Relaxed structures: P-31m Ta2N(0001) on P-3m1 Ta2C(0001)

1 cell of Ta2N(0001) on 3 of Ta2C(0001), with [11-20] along [1-100]; the film is strained by +1.8% and +1.8% in the plane and −1.8% along its normal. The learned potential PET-MAD placed the film on the substrate, for up to three pairs of terminations. DFT then relaxed up to 6 Å on each side of the interface, with the rest of the substrate held and the rest of the film rigid, and the same atoms of each slab alone.

The interface (9 C, 9 N and 36 Ta atoms), relaxed in r2SCAN+rVV10:
54
Lattice="0 5.3739 0 -4.6539 -2.6869 0 0 0 40.96" pbc="T T F"
Ta -3.101 -1.787 6.664
Ta -4.653 0.9 6.664
Ta -1.55 0.9 6.664
C -4.649 -2.683 7.931
C -3.098 0.004 7.931
C -1.547 2.691 7.931
Ta -4.649 -0.892 9.176
Ta -1.546 -0.892 9.176
Ta -3.098 1.795 9.176
Ta -3.103 -1.791 11.592
Ta -1.551 0.896 11.592
Ta 0 3.583 11.592
C -3.103 0 12.844
C 0 0 12.844
C -1.551 2.687 12.844
Ta -1.551 -0.896 14.096
Ta -3.103 1.791 14.096
Ta 0 1.791 14.096
Ta -1.552 0.892 16.522
Ta -3.103 3.581 16.523
Ta -0.003 3.581 16.522
C -3.103 -0.003 17.779
C -4.653 2.682 17.78
C -1.55 2.683 17.781
Ta -4.65 -0.899 19.027
Ta -3.1 1.786 19.027
Ta -1.548 4.474 19.043
Ta -4.642 0.873 21.45
Ta -1.562 0.921 21.452
Ta -3.148 3.552 21.452
N -1.572 -0.904 22.675
Ta -3.129 -0.007 23.822
Ta -0.025 -0.007 23.826
Ta -1.576 2.679 23.824
N -3.127 1.782 25.049
N -0.024 1.785 25.049
Ta -3.125 -1.798 26.278
Ta -1.576 0.887 26.279
Ta -0.025 3.575 26.278
N -1.575 -0.905 27.474
Ta -3.131 -0.007 28.667
Ta -0.022 -0.004 28.666
Ta -1.576 2.676 28.668
N -3.128 1.784 29.892
N -0.025 1.785 29.892
Ta -3.13 -1.802 31.108
Ta -1.574 0.887 31.105
Ta -0.021 3.573 31.107
N -1.582 -0.905 32.285
Ta -4.643 -2.671 33.475
Ta -3.175 0.021 33.474
Ta -1.579 2.63 33.48
N -3.132 1.786 34.371
N -0.025 1.782 34.369

The strained slab of P-31m Ta2N(0001) alone (9 N and 18 Ta atoms), relaxed in r2SCAN+rVV10:
27
Lattice="0 5.3739 0 -4.6539 -2.6869 0 0 0 25.92" pbc="T T F"
Ta -3.224 -1.852 6.509
Ta -4.643 0.856 6.481
Ta -1.59 0.979 6.509
N -1.586 -0.91 7.606
Ta -3.122 -0.023 8.827
Ta -0.041 -0.023 8.83
Ta -1.582 2.682 8.83
N -3.138 1.772 10.048
N -0.03 1.78 10.048
Ta -3.127 -1.803 11.277
Ta -1.583 0.872 11.277
Ta -0.033 3.567 11.287
N -1.582 -0.912 12.478
Ta -3.139 -0.014 13.672
Ta -0.029 -0.012 13.671
Ta -1.583 2.669 13.673
N -3.136 1.777 14.897
N -0.032 1.777 14.896
Ta -3.137 -1.81 16.112
Ta -1.581 0.88 16.109
Ta -0.028 3.566 16.112
N -1.589 -0.913 17.29
Ta -4.65 -2.678 18.48
Ta -3.182 0.013 18.478
Ta -1.587 2.622 18.485
N -3.139 1.779 19.376
N -0.032 1.774 19.374

The interface (9 C, 9 N and 36 Ta atoms), relaxed in r2SCAN+rVV10:
54
Lattice="0 5.3739 0 -4.6539 -2.6869 0 0 0 40.96" pbc="T T F"
Ta -3.101 -1.787 6.611
Ta -4.653 0.9 6.611
Ta -1.55 0.9 6.611
C -4.649 -2.683 7.877
C -3.098 0.004 7.877
C -1.547 2.691 7.877
Ta -4.649 -0.892 9.123
Ta -1.546 -0.892 9.123
Ta -3.098 1.795 9.123
Ta -3.103 -1.791 11.538
Ta -1.551 0.896 11.538
Ta 0 3.583 11.538
C -3.103 0 12.79
C 0 0 12.79
C -1.551 2.687 12.79
Ta -1.551 -0.896 14.043
Ta -3.103 1.791 14.043
Ta 0 1.791 14.043
Ta -3.093 -1.786 16.469
Ta -1.564 0.901 16.468
Ta -0.003 3.57 16.47
C 0 5.372 17.648
C -3.104 -0.002 17.736
C -1.553 2.685 17.736
Ta -3.12 1.801 18.991
Ta -0.006 1.767 18.989
Ta -1.533 4.484 18.992
N 0 5.372 20.303
Ta -1.538 0.897 21.436
Ta -3.098 3.572 21.427
Ta -0.007 3.591 21.437
N -1.555 2.687 22.646
Ta -1.555 -0.891 23.826
Ta -3.118 1.795 23.823
Ta -0.009 1.784 23.828
N -3.111 0.001 25.052
N -0.007 -0.002 25.055
Ta -3.111 -1.791 26.279
Ta -1.558 0.892 26.278
Ta -0.003 3.584 26.281
N -1.558 2.686 27.472
Ta -1.558 -0.891 28.665
Ta -3.115 1.791 28.665
Ta -0.005 1.79 28.666
N -3.109 0 29.887
N -0.008 0.002 29.887
Ta -3.116 -1.789 31.113
Ta -4.649 0.897 31.114
Ta -1.562 0.885 31.113
N -1.555 2.689 32.273
Ta -4.601 -0.894 33.438
Ta -1.584 -0.835 33.433
Ta -3.136 1.741 33.435
N -3.108 0.002 34.38

The strained slab of P-31m Ta2N(0001) alone (9 N and 18 Ta atoms), relaxed in r2SCAN+rVV10:
27
Lattice="0 5.3739 0 -4.6539 -2.6869 0 0 0 26.88" pbc="T T F"
N -4.653 2.673 6.494
Ta -3.16 -1.821 7.444
Ta -1.507 0.848 7.449
Ta -4.644 0.942 7.444
N -1.551 2.678 8.648
Ta -3.109 1.787 9.778
Ta 0 1.777 9.779
Ta -1.546 4.476 9.776
N -3.103 -0.008 11.022
N 0 5.364 11.009
Ta -1.553 0.884 12.248
Ta -3.106 3.575 12.248
Ta -4.652 0.888 12.251
N -1.552 2.677 13.442
Ta -4.653 -0.905 14.636
Ta -3.109 1.782 14.635
Ta -1.552 4.474 14.635
N -3.104 -0.008 15.856
N -0.003 5.367 15.857
Ta -4.644 0.889 17.083
Ta -1.556 0.877 17.082
Ta -3.111 3.576 17.082
N -1.549 2.681 18.243
Ta -4.595 -0.902 19.407
Ta -1.578 -0.844 19.403
Ta -3.131 1.733 19.405
N -3.102 -0.007 20.35

The interface (9 C, 9 N and 36 Ta atoms), relaxed in r2SCAN+rVV10:
54
Lattice="0 5.3739 0 -4.6539 -2.6869 0 0 0 40.32" pbc="T T F"
Ta -3.101 -1.787 6.767
Ta -4.653 0.9 6.767
Ta -1.55 0.9 6.767
C -4.649 -2.683 8.034
C -3.098 0.004 8.034
C -1.547 2.691 8.034
Ta -4.649 -0.892 9.28
Ta -1.546 -0.892 9.28
Ta -3.098 1.795 9.28
Ta -3.103 -1.791 11.695
Ta -1.551 0.896 11.695
Ta 0 3.583 11.695
C -3.103 0 12.947
C 0 0 12.947
C -1.551 2.687 12.947
Ta -1.551 -0.896 14.199
Ta -3.103 1.791 14.199
Ta 0 1.791 14.199
Ta -3.105 -1.79 16.641
Ta -1.553 0.896 16.633
Ta -0.002 3.584 16.633
C -3.103 0.013 17.856
C -0.011 -0.006 17.857
C -1.541 2.68 17.856
Ta -1.548 -0.892 19.131
Ta -3.104 1.786 19.132
Ta -0.001 1.792 19.129
N -4.648 0.894 20.429
N -1.546 0.89 20.429
Ta -3.099 0.001 21.64
Ta -4.652 2.683 21.639
Ta -1.542 2.68 21.638
N -3.098 3.579 22.837
Ta -4.646 -0.901 24.029
Ta -3.099 1.794 24.028
Ta -1.554 4.473 24.028
N -4.652 0.895 25.255
N -1.55 0.893 25.255
Ta -3.102 0.001 26.489
Ta -1.548 2.684 26.489
Ta -0.003 5.37 26.492
N -3.102 3.581 27.683
Ta -1.548 -0.893 28.876
Ta -3.103 1.788 28.877
Ta -0.004 1.792 28.876
N -1.551 0.896 30.095
N -0.001 3.583 30.096
Ta -3.101 0.001 31.317
Ta -1.545 2.685 31.318
Ta -0.004 5.371 31.321
N -3.105 3.58 32.504
Ta -1.5 -0.865 33.619
Ta -3.109 1.712 33.619
Ta -0.069 1.828 33.614

The strained slab of P-31m Ta2N(0001) alone (9 N and 18 Ta atoms), relaxed in r2SCAN+rVV10:
27
Lattice="0 5.3739 0 -4.6539 -2.6869 0 0 0 25.92" pbc="T T F"
N -4.646 0.889 6.473
N -1.541 0.892 6.473
Ta -3.092 0.053 7.368
Ta -1.494 2.654 7.368
Ta -0.041 5.339 7.368
N -3.095 3.578 8.607
Ta -4.649 -0.899 9.77
Ta -3.095 1.779 9.769
Ta -1.536 4.477 9.769
N -4.648 0.893 11.01
N -1.546 0.892 11.01
Ta -3.099 0.001 12.246
Ta -1.545 2.684 12.246
Ta 0 5.37 12.249
N -3.099 3.58 13.44
Ta -3.1 1.788 14.634
Ta -0.001 1.792 14.633
Ta -1.546 4.481 14.633
N -4.652 0.896 15.853
N -1.549 0.896 15.852
Ta -3.099 0.001 17.074
Ta -1.543 2.684 17.075
Ta -0.001 5.37 17.078
N -3.102 3.58 18.261
Ta -3.107 1.712 19.376
Ta -0.067 1.828 19.371
Ta -1.498 4.509 19.376
